Relaxed structures from a DFT study of Mn on Ga's site at the Ga core of the 90° Shockley partial in GaAs (F-43m)

They can include metastable forms and reference structures, such as a clean host or a free molecule. Learned potentials proposed many of the starting structures, and made any amorphous part.

The defect in the dipole's cell (As288Ga287Mn, charge -1, net moment 5 μB), relaxed in r2SCAN:
576
Lattice="19.6274 -19.6999 0.0151 21.968 19.6999 -0.0305 0 0 16.0337" pbc="T T T"
Ga 22.727 -15.999 0.009
As 15.682 -13.527 0.01
As 22.627 -13.542 0.007
Ga 18.005 -12.704 0.012
As 10.981 -10.249 0.022
As 17.97 -10.246 0.01
Ga 20.29 -9.43 0.006
As 20.322 -6.972 0.009
As 27.201 -6.994 0.001
Ga 22.638 -6.153 0.003
Ga 29.503 -6.203 0.019
Ga 8.583 -6.124 0.014
As 15.832 -3.675 0.01
As 22.764 -3.693 0.003
As 29.561 -3.745 0.013
Ga 3.803 -2.868 0.012
Ga 25.081 -2.866 -0.005
As 18.538 -0.425 0.011
Ga 1.106 0.415 0.02
As 35.446 2.831 0.003
As 21.145 2.868 -0.003
Ga 23.47 3.705 -0.006
Ga 37.759 3.717 -0.013
Ga 16.644 3.754 -0.001
As 30.601 6.107 0.031
As 16.712 6.19 0.004
As 23.58 6.161 -0.002
Ga 19.004 6.993 -0.002
Ga 25.908 6.974 0.002
Ga 32.939 6.966 -0.001
As 12.132 9.407 -0.013
As 19.021 9.44 0.002
As 25.94 9.434 -0.002
Ga 14.427 10.202 0.026
Ga 21.317 10.266 -0.006
Ga 28.265 10.257 0.009
As 21.275 12.721 -0.01
As 28.234 12.719 -0.009
Ga 16.684 13.464 -0.009
Ga 23.578 13.544 -0.013
As 23.465 15.999 -0.023
Ga 18.845 16.801 -0.021
As 3.446 -0.417 0.075
Ga 7.923 0.388 0.055
Ga 30.585 3.622 0.085
As 14.401 12.643 0.069
Ga 31.87 -3.015 0.215
Ga 13.939 0.622 0.304
As 32.428 -0.625 0.723
Ga 11.677 0.584 1.302
As 34.721 -0.614 1.742
As 12.145 -3.607 1.825
Ga 12.132 -6.052 1.935
As 28.791 -0.475 1.95
Ga 24.322 0.422 1.934
As 10.979 2.912 1.894
Ga 8.708 7.002 1.945
As 16.983 -16.813 2.011
Ga 19.29 -15.983 2.015
As 19.173 -13.532 2.012
As 26.05 -13.513 1.988
Ga 14.474 -12.732 2.015
Ga 21.48 -12.714 2.009
As 14.468 -10.253 2.008
As 21.44 -10.26 2.007
As 28.307 -10.265 1.989
Ga 30.614 -9.512 2.001
Ga 9.801 -9.401 2.029
Ga 16.802 -9.414 2.015
Ga 23.742 -9.435 2.007
As 30.604 -7.084 2.008
As 16.832 -6.951 2.02
As 23.769 -6.983 2.006
As 9.799 -6.924 2.015
Ga 26.072 -6.178 2.001
Ga 19.168 -6.143 2.013
As 5.012 -3.672 2.025
As 19.296 -3.684 2.019
As 26.167 -3.72 1.999
Ga 35.103 -3.033 2.008
Ga 21.63 -2.861 2.003
Ga 28.469 -2.933 2.014
Mn 14.569 -2.791 1.99
As 21.972 -0.412 1.985
Ga 39.272 0.434 1.971
Ga 17.515 0.459 2.036
As 4.242 2.867 1.998
As 17.739 2.902 2.005
As 24.635 2.87 1.988
Ga 34.156 3.582 2.008
Ga 6.499 3.744 1.96
Ga 20.034 3.714 2.005
Ga 27.004 3.667 1.998
Ga 13.217 3.814 1.971
As 27.083 6.134 2.001
As 34.103 6.08 1.994
As 13.271 6.236 2.001
As 20.135 6.166 2.004
Ga 29.429 6.939 2.041
Ga 15.574 6.982 2.011
Ga 22.439 6.993 2.003
As 15.579 9.419 2.026
As 22.471 9.45 2.001
As 29.45 9.42 2.014
Ga 17.867 10.24 2.008
Ga 24.784 10.273 2.001
As 17.827 12.688 2.007
As 24.755 12.733 1.995
Ga 20.111 13.524 1.996
Ga 27.073 13.568 2
As 19.999 15.978 1.983
Ga 22.279 16.817 1.98
As 21.956 19.273 1.984
Ga 32.888 -6.304 2.115
Ga 7.336 -2.802 2.061
As 15.282 -0.384 2.058
Ga 4.653 0.418 2.063
As 31.709 2.775 2.138
As 32.852 -3.872 2.239
As 7.033 -0.345 2.198
Ga 31.033 0.4 2.453
As 11.789 -0.387 3.628
Ga 11.175 -2.779 3.889
As 38.073 -0.427 3.913
Ga 27.645 0.405 3.904
Ga 35.691 0.419 3.879
Ga 9.868 3.789 3.918
As 9.85 6.224 3.941
As 20.442 -16.825 4.016
Ga 22.736 -15.998 4.019
As 15.678 -13.538 4.013
As 22.622 -13.547 4.013
Ga 18.003 -12.713 4.013
Ga 24.914 -12.727 4.006
As 10.983 -10.258 4.024
As 17.972 -10.256 4.011
As 24.867 -10.28 4.007
Ga 27.162 -9.484 3.998
Ga 13.307 -9.366 4.001
Ga 20.291 -9.437 4.011
As 20.326 -6.981 4.009
As 27.158 -7.049 4.005
As 13.325 -6.883 3.97
Ga 29.466 -6.336 4.012
Ga 22.638 -6.154 4.008
Ga 15.691 -6.071 4.033
Ga 8.664 -6.005 4.026
As 29.46 -3.92 4.001
As 36.233 -3.767 4.031
As 22.76 -3.698 4.002
As 15.788 -3.626 4.032
As 8.675 -3.5 4.038
Ga 3.777 -2.88 4.018
Ga 18.144 -2.856 4.032
Ga 25.072 -2.878 3.999
As 3.443 -0.424 4.016
As 25.348 -0.424 3.974
Ga 1.128 0.42 3.993
Ga 14.098 0.396 4.016
Ga 20.871 0.415 4.026
As 28.149 2.829 4.025
As 14.288 2.879 3.964
As 21.159 2.87 4.004
As 35.417 2.862 3.995
As 7.582 2.987 3.987
Ga 16.582 3.687 4.003
Ga 23.485 3.701 3.998
Ga 37.756 3.705 3.977
As 16.682 6.143 4.014
As 23.595 6.164 4.002
Ga 12.138 7.013 4.003
Ga 18.98 6.963 4.007
Ga 25.923 6.987 4.003
Ga 32.942 6.953 4.008
As 12.128 9.442 4.01
As 19.009 9.416 4.008
As 25.964 9.456 4.002
Ga 14.436 10.192 4.038
Ga 21.305 10.251 4.006
Ga 28.295 10.299 4.01
As 21.266 12.707 4.001
As 28.297 12.782 4
Ga 16.684 13.482 4.019
Ga 23.567 13.532 3.997
As 23.447 15.986 3.987
Ga 18.847 16.82 3.98
As 18.532 -0.406 4.071
Ga 30.569 3.615 4.133
As 30.597 6.1 4.073
As 14.419 12.622 4.079
Ga 31.668 -3.043 4.242
Ga 8.086 0.595 4.282
As 31.155 -0.639 4.77
Ga 10.335 0.58 5.311
As 28.853 -0.622 5.763
As 34.776 -0.477 5.927
Ga 39.25 0.423 5.927
As 10.947 2.912 5.902
As 16.961 -16.822 6.015
Ga 19.276 -15.996 6.019
As 19.164 -13.541 6.02
As 26.048 -13.511 6.023
Ga 14.511 -12.693 6.017
Ga 21.473 -12.724 6.019
As 21.433 -10.269 6.017
As 28.31 -10.266 6.002
As 14.486 -10.229 6.002
Ga 30.609 -9.487 6.03
Ga 9.819 -9.387 6.027
Ga 16.822 -9.423 6.018
Ga 23.735 -9.447 6.01
As 30.602 -7.056 6.039
As 16.859 -6.971 6.012
As 23.756 -6.997 6.013
As 9.829 -6.899 6.026
Ga 26.059 -6.207 6.011
Ga 19.188 -6.149 6.016
Ga 12.181 -6.045 5.998
As 26.129 -3.759 6.011
As 4.985 -3.703 6.017
As 19.331 -3.694 6.013
As 12.239 -3.563 5.992
Ga 28.425 -3.027 5.985
Ga 21.659 -2.867 6.015
Ga 35.075 -2.942 6.018
Ga 7.292 -2.821 6.012
As 21.995 -0.418 6.02
Ga 24.308 0.436 6
As 4.238 2.874 6.011
As 17.698 2.862 6.011
As 24.623 2.882 6.01
Ga 6.506 3.747 6.015
Ga 13.234 3.715 5.972
Ga 20.012 3.684 6.004
Ga 26.976 3.699 6.003
Ga 34.236 3.696 6.038
As 20.122 6.145 6.01
As 13.256 6.165 5.994
As 27.077 6.16 6.014
As 34.156 6.157 6.011
Ga 8.713 6.993 5.962
Ga 15.554 6.958 6.019
Ga 22.431 6.974 6.005
Ga 29.42 6.976 6.049
As 15.572 9.401 6.04
As 22.465 9.433 6.008
As 29.456 9.452 6.022
Ga 17.865 10.221 6.013
Ga 24.779 10.256 6.006
As 17.835 12.667 6.011
As 24.744 12.714 6
Ga 20.111 13.53 6.003
Ga 27.06 13.544 5.998
As 20 15.988 5.989
Ga 22.282 16.826 5.989
As 21.973 19.286 5.963
Ga 32.896 -6.292 6.093
Ga 14.678 -2.799 6.051
As 6.754 -0.406 6.089
Ga 4.476 0.41 6.052
Ga 17.33 0.412 6.066
As 32.865 -3.857 6.172
As 14.939 -0.338 6.188
As 31.909 2.827 6.152
Ga 32.55 0.445 6.459
As 10.205 -0.393 7.629
Ga 10.823 -2.783 7.897
As 25.511 -0.423 7.94
Ga 27.9 0.418 7.899
Ga 35.929 0.395 7.882
Ga 9.88 3.758 7.922
As 20.434 -16.827 8.025
Ga 22.728 -16 8.025
As 15.682 -13.528 8.025
As 22.627 -13.542 8.023
Ga 18.007 -12.711 8.029
Ga 24.911 -12.685 8.015
As 17.974 -10.254 8.026
As 10.982 -10.247 8.037
As 24.881 -10.241 8.015
Ga 13.319 -9.409 8.012
Ga 20.293 -9.435 8.023
Ga 27.184 -9.444 8.005
As 20.329 -6.977 8.024
As 27.202 -6.995 8.016
As 13.358 -6.939 7.986
Ga 22.644 -6.155 8.021
Ga 29.503 -6.203 8.036
Ga 8.597 -6.114 8.031
Ga 15.712 -6.139 8.016
As 36.223 -3.793 8.004
As 8.502 -3.659 8.029
As 15.838 -3.685 8.027
As 22.773 -3.695 8.021
As 29.562 -3.744 8.029
Ga 3.802 -2.868 8.032
Ga 18.197 -2.873 8.019
Ga 25.089 -2.866 8.013
As 18.538 -0.425 8.018
As 38.224 -0.434 7.964
Ga 1.107 0.415 8.036
Ga 20.856 0.417 8.002
As 35.446 2.83 8.02
As 7.634 2.872 7.997
As 21.143 2.869 8.014
As 28.187 2.858 7.984
As 14.361 2.998 8.008
Ga 16.643 3.745 8.015
Ga 23.471 3.706 8.011
Ga 37.759 3.716 8.004
As 30.603 6.109 8.047
As 9.843 6.196 7.961
As 16.71 6.183 8.023
As 23.581 6.162 8.015
Ga 12.139 6.977 7.994
Ga 19.002 6.988 8.016
Ga 25.91 6.977 8.019
Ga 32.941 6.966 8.016
As 12.131 9.409 8.005
As 19.02 9.436 8.02
As 25.945 9.437 8.016
Ga 14.426 10.203 8.044
Ga 21.315 10.264 8.012
Ga 28.271 10.263 8.027
As 21.275 12.719 8.008
As 28.244 12.726 8.01
Ga 16.683 13.464 8.008
Ga 23.577 13.543 8.005
As 23.464 15.999 7.996
Ga 18.843 16.801 7.996
As 3.447 -0.417 8.091
Ga 7.916 0.389 8.069
Ga 30.587 3.624 8.102
As 14.4 12.643 8.086
Ga 31.87 -3.015 8.231
Ga 13.899 0.609 8.273
As 32.428 -0.625 8.74
Ga 11.655 0.596 9.314
As 34.722 -0.614 9.758
As 12.243 -3.568 9.865
As 10.975 2.92 9.91
As 16.983 -16.814 10.027
Ga 19.291 -15.987 10.031
As 19.175 -13.537 10.028
As 26.048 -13.513 10.004
Ga 14.476 -12.738 10.032
Ga 21.481 -12.717 10.026
As 14.469 -10.258 10.025
As 21.444 -10.263 10.024
As 28.307 -10.265 10.006
Ga 30.613 -9.511 10.019
Ga 9.819 -9.383 10.046
Ga 16.807 -9.432 10.031
Ga 23.745 -9.438 10.024
As 30.603 -7.082 10.025
As 16.844 -6.967 10.036
As 23.773 -6.985 10.023
As 9.83 -6.893 10.032
Ga 19.182 -6.153 10.03
Ga 26.076 -6.179 10.019
Ga 12.186 -6.048 9.958
As 5.021 -3.67 10.041
As 19.313 -3.693 10.036
As 26.173 -3.721 10.016
Ga 35.102 -3.033 10.024
Ga 21.647 -2.861 10.02
Ga 28.473 -2.933 10.031
Ga 14.693 -2.813 10
As 28.794 -0.475 9.966
As 21.977 -0.411 10.003
Ga 24.328 0.424 9.95
Ga 39.271 0.434 9.987
As 4.241 2.868 10.014
As 17.717 2.865 10.022
As 24.638 2.872 10.005
Ga 34.157 3.58 10.025
Ga 6.498 3.745 9.976
Ga 20.018 3.694 10.021
Ga 27.008 3.671 10.015
Ga 13.216 3.812 9.987
As 27.089 6.141 10.017
As 34.103 6.079 10.011
As 13.27 6.233 10.018
As 20.127 6.152 10.02
Ga 8.707 7.001 9.961
Ga 15.573 6.98 10.027
Ga 22.433 6.986 10.02
As 15.578 9.417 10.043
As 22.469 9.444 10.018
As 29.463 9.435 10.031
Ga 17.866 10.238 10.025
Ga 24.783 10.272 10.018
As 17.826 12.687 10.024
As 24.756 12.732 10.012
Ga 20.11 13.523 10.013
Ga 27.076 13.57 10.017
As 19.996 15.977 10
Ga 22.275 16.817 9.996
As 21.955 19.274 10
Ga 32.887 -6.303 10.132
Ga 7.348 -2.797 10.077
As 15.213 -0.4 10.076
Ga 4.652 0.418 10.079
Ga 17.504 0.404 10.05
Ga 29.436 6.949 10.058
As 7.034 -0.343 10.216
As 31.71 2.775 10.155
As 32.852 -3.871 10.256
Ga 31.035 0.4 10.471
As 11.764 -0.368 11.648
Ga 11.207 -2.759 11.936
As 38.073 -0.427 11.93
Ga 27.648 0.406 11.921
Ga 35.692 0.419 11.896
Ga 9.865 3.789 11.94
As 20.442 -16.825 12.034
Ga 22.736 -15.998 12.037
As 15.679 -13.54 12.031
As 22.622 -13.547 12.031
Ga 18.005 -12.72 12.03
Ga 24.914 -12.728 12.024
As 10.983 -10.257 12.043
As 17.977 -10.265 12.028
As 24.868 -10.281 12.026
Ga 27.162 -9.485 12.016
Ga 13.309 -9.38 12.022
Ga 20.294 -9.441 12.028
As 20.331 -6.985 12.029
As 27.159 -7.05 12.024
As 13.326 -6.895 12.001
Ga 29.466 -6.336 12.03
Ga 22.643 -6.157 12.024
Ga 15.688 -6.107 12.039
Ga 8.674 -5.999 12.044
As 29.461 -3.92 12.02
As 36.232 -3.767 12.048
As 22.769 -3.701 12.019
As 15.78 -3.643 12.044
As 8.698 -3.494 12.047
Ga 3.774 -2.88 12.029
Ga 18.164 -2.854 12.038
Ga 25.079 -2.878 12.015
As 3.443 -0.424 12.032
As 25.351 -0.424 11.991
Ga 1.128 0.42 12.01
Ga 20.872 0.415 12.041
As 28.151 2.83 12.042
As 14.289 2.864 11.974
As 21.155 2.869 12.021
As 35.417 2.861 12.013
As 7.579 2.99 12.005
Ga 16.582 3.678 12.021
Ga 23.484 3.701 12.013
Ga 37.756 3.703 11.994
As 16.68 6.135 12.029
As 9.849 6.223 11.958
As 23.595 6.163 12.018
Ga 12.137 7.014 12.019
Ga 18.978 6.958 12.023
Ga 25.924 6.988 12.019
Ga 32.942 6.952 12.025
As 12.127 9.442 12.026
As 19.007 9.412 12.024
As 25.967 9.458 12.017
Ga 21.303 10.249 12.022
Ga 28.299 10.303 12.027
As 21.265 12.705 12.016
As 28.304 12.786 12.015
Ga 16.683 13.482 12.036
Ga 23.566 13.531 12.012
As 23.445 15.986 12
Ga 18.845 16.82 11.997
As 18.526 -0.408 12.096
Ga 14.064 0.386 12.073
Ga 30.57 3.616 12.149
As 30.597 6.101 12.09
Ga 14.435 10.192 12.055
As 14.418 12.622 12.095
Ga 31.669 -3.043 12.26
Ga 8.078 0.598 12.304
As 31.156 -0.639 12.787
Ga 10.317 0.581 13.349
As 28.853 -0.622 13.78
As 34.776 -0.478 13.944
Ga 39.25 0.422 13.944
As 10.945 2.911 13.922
As 16.961 -16.822 14.033
Ga 19.276 -15.996 14.037
As 19.164 -13.541 14.039
As 26.048 -13.511 14.042
Ga 14.511 -12.695 14.035
Ga 21.473 -12.724 14.037
As 21.433 -10.269 14.036
As 28.31 -10.267 14.02
As 14.486 -10.231 14.023
Ga 30.609 -9.488 14.047
Ga 9.818 -9.387 14.048
Ga 16.822 -9.424 14.028
Ga 23.735 -9.447 14.028
As 16.858 -6.973 14.024
As 23.756 -6.997 14.032
As 9.828 -6.9 14.046
Ga 26.059 -6.207 14.029
Ga 19.187 -6.148 14.03
Ga 12.18 -6.044 14.03
As 26.129 -3.759 14.03
As 4.98 -3.703 14.023
As 19.328 -3.693 14.027
As 12.23 -3.562 14.032
Ga 28.425 -3.027 14.004
Ga 21.656 -2.867 14.024
Ga 35.075 -2.942 14.035
Ga 7.284 -2.819 14.018
As 21.993 -0.419 14.035
Ga 24.306 0.436 14.014
As 4.237 2.874 14.029
As 17.698 2.861 14.03
As 24.622 2.882 14.025
Ga 6.505 3.748 14.035
Ga 13.234 3.709 13.985
Ga 20.012 3.683 14.024
Ga 26.976 3.699 14.019
As 20.122 6.145 14.026
As 13.256 6.161 14.006
As 27.077 6.16 14.03
As 34.156 6.156 14.027
Ga 8.713 6.992 13.981
Ga 15.553 6.957 14.034
Ga 22.431 6.974 14.022
As 22.464 9.433 14.023
As 29.456 9.451 14.039
Ga 17.865 10.22 14.028
Ga 24.778 10.256 14.021
As 17.834 12.667 14.027
As 24.743 12.714 14.014
Ga 20.111 13.53 14.018
Ga 27.059 13.544 14.011
As 20 15.988 14.005
Ga 22.282 16.826 14.005
As 21.973 19.286 13.98
As 30.602 -7.057 14.057
Ga 32.896 -6.292 14.11
Ga 14.669 -2.801 14.092
As 6.751 -0.405 14.11
Ga 4.474 0.41 14.07
Ga 17.326 0.41 14.099
Ga 34.236 3.696 14.055
Ga 29.42 6.976 14.066
As 15.571 9.4 14.055
As 32.865 -3.858 14.19
As 14.938 -0.339 14.222
As 31.909 2.827 14.169
Ga 32.55 0.445 14.476
As 10.209 -0.404 15.658
Ga 10.771 -2.813 15.94
Ga 27.896 0.417 15.916
Ga 35.929 0.395 15.9
Ga 9.882 3.757 15.946
As 20.434 -16.826 16.043
Ga 24.91 -12.685 16.033
As 24.88 -10.24 16.034
Ga 13.316 -9.398 16.031
Ga 27.184 -9.443 16.023
As 13.358 -6.932 16.013
Ga 15.715 -6.106 16.021
As 36.224 -3.794 16.022
As 8.459 -3.671 16.032
Ga 18.168 -2.878 16.026
As 25.507 -0.423 15.956
As 38.224 -0.434 15.982
Ga 20.849 0.416 16.017
As 7.635 2.871 16.015
As 28.185 2.856 16
As 14.362 3.009 16.02
As 9.845 6.194 15.979
Ga 12.14 6.974 16.009
